Relaxed surfaces of V3Zn (Pm-3n)

Miller indices refer to the conventional cell with roughly a = 4.8 Å. A slab's termination, or an adsorbate's site, needn't be the most stable one. Unless it was free, the lattice is the bulk crystal's, which may come from another functional.

A (211) slab with H added as an adsorbate (1 H, 30 V and 10 Zn atoms, net moment 2.2 μB), relaxed in RPBE with the first 22 atoms held:
41
Lattice="6.8112 0 0 0 8.3422 0 0 0 23.4081" pbc="T T F"
V 2.448 3.635 6.245
V 4.363 7.806 6.245
Zn 6.725 2.624 6.424
Zn 0.087 6.795 6.424
V 1.803 0.542 6.641
V 5.009 4.713 6.641
V 4.11 2.101 7.161
V 2.701 6.272 7.161
V 5.961 0.653 7.995
V 0.85 4.824 7.995
V 1.724 2.074 8.382
V 5.087 6.245 8.382
Zn 3.439 0.003 8.603
Zn 3.372 4.174 8.603
V 5.916 3.479 8.903
V 0.895 7.65 8.903
V 4.285 2.094 9.963
V 2.526 6.265 9.963
Zn 0 1.39 10.454
V 1.66 3.476 10.454
Zn 0 5.561 10.454
V 5.151 7.647 10.454
V 4.292 4.86 10.944
V 2.525 0.68 10.957
V 5.924 3.478 11.986
V 0.899 7.659 11.996
Zn 3.379 2.777 12.286
Zn 3.44 6.952 12.318
V 5.092 0.707 12.544
V 1.724 4.871 12.521
V 0.872 2.136 12.928
V 5.975 6.306 12.916
V 4.11 4.825 13.737
V 2.74 0.708 13.779
V 4.989 2.24 14.276
V 1.784 6.408 14.274
Zn 0.099 0.174 14.484
Zn 6.732 4.314 14.471
V 2.449 3.34 14.621
V 4.429 7.407 14.67
H 3.386 1.769 15.235

A (211) slab with OH added as an adsorbate (1 H, 1 O, 30 V and 10 Zn atoms, net moment 2.1 μB), relaxed in RPBE with the first 22 atoms held:
42
Lattice="6.8112 0 0 0 8.3422 0 0 0 23.4081" pbc="T T F"
V 2.448 3.635 6.245
V 4.363 7.806 6.245
Zn 6.725 2.624 6.424
Zn 0.087 6.795 6.424
V 1.803 0.542 6.641
V 5.009 4.713 6.641
V 4.11 2.101 7.161
V 2.701 6.272 7.161
V 5.961 0.653 7.995
V 0.85 4.824 7.995
V 1.724 2.074 8.382
V 5.087 6.245 8.382
Zn 3.439 0.003 8.603
Zn 3.372 4.174 8.603
V 5.916 3.479 8.903
V 0.895 7.65 8.903
V 4.285 2.094 9.963
V 2.526 6.265 9.963
Zn 0 1.39 10.454
V 1.66 3.476 10.454
Zn 0 5.561 10.454
V 5.151 7.647 10.454
V 4.284 4.849 10.943
V 2.532 0.681 10.964
V 5.922 3.484 11.996
V 0.93 7.682 11.995
Zn 3.373 2.755 12.325
Zn 3.446 6.967 12.303
V 1.738 4.88 12.504
V 5.091 0.712 12.552
V 0.849 2.144 12.931
V 5.982 6.366 12.866
V 4.136 4.847 13.686
V 2.765 0.651 13.874
V 5.05 2.293 14.314
V 1.834 6.425 14.269
Zn 0.087 0.147 14.475
Zn 6.725 4.394 14.455
V 2.369 3.408 14.629
V 4.464 7.25 14.652
O 3.369 1.867 15.506
H 3.306 1.557 16.424

A (211) slab (30 V and 10 Zn atoms, net moment 2.7 μB), relaxed in RPBE with the first 22 atoms held:
40
Lattice="6.8112 0 0 0 8.3422 0 0 0 23.4081" pbc="T T F"
V 2.448 3.635 6.245
V 4.363 7.806 6.245
Zn 6.725 2.624 6.424
Zn 0.087 6.795 6.424
V 1.803 0.542 6.641
V 5.009 4.713 6.641
V 4.11 2.101 7.161
V 2.701 6.272 7.161
V 5.961 0.653 7.995
V 0.85 4.824 7.995
V 1.724 2.074 8.382
V 5.087 6.245 8.382
Zn 3.439 0.003 8.603
Zn 3.372 4.174 8.603
V 5.916 3.479 8.903
V 0.895 7.65 8.903
V 4.285 2.094 9.963
V 2.526 6.265 9.963
Zn 0 1.39 10.454
V 1.66 3.476 10.454
Zn 0 5.561 10.454
V 5.151 7.647 10.454
V 2.525 0.69 10.946
V 4.285 4.861 10.947
V 5.916 3.471 12.004
V 0.895 7.642 12.006
Zn 3.37 2.779 12.306
Zn 3.439 6.952 12.302
V 5.085 0.709 12.523
V 1.724 4.883 12.525
V 0.85 2.123 12.918
V 5.956 6.297 12.916
V 2.697 0.675 13.743
V 4.112 4.852 13.742
V 5.011 2.234 14.266
V 1.803 6.406 14.262
Zn 0.081 0.146 14.481
Zn 6.726 4.322 14.481
V 2.451 3.316 14.665
V 4.353 7.488 14.662
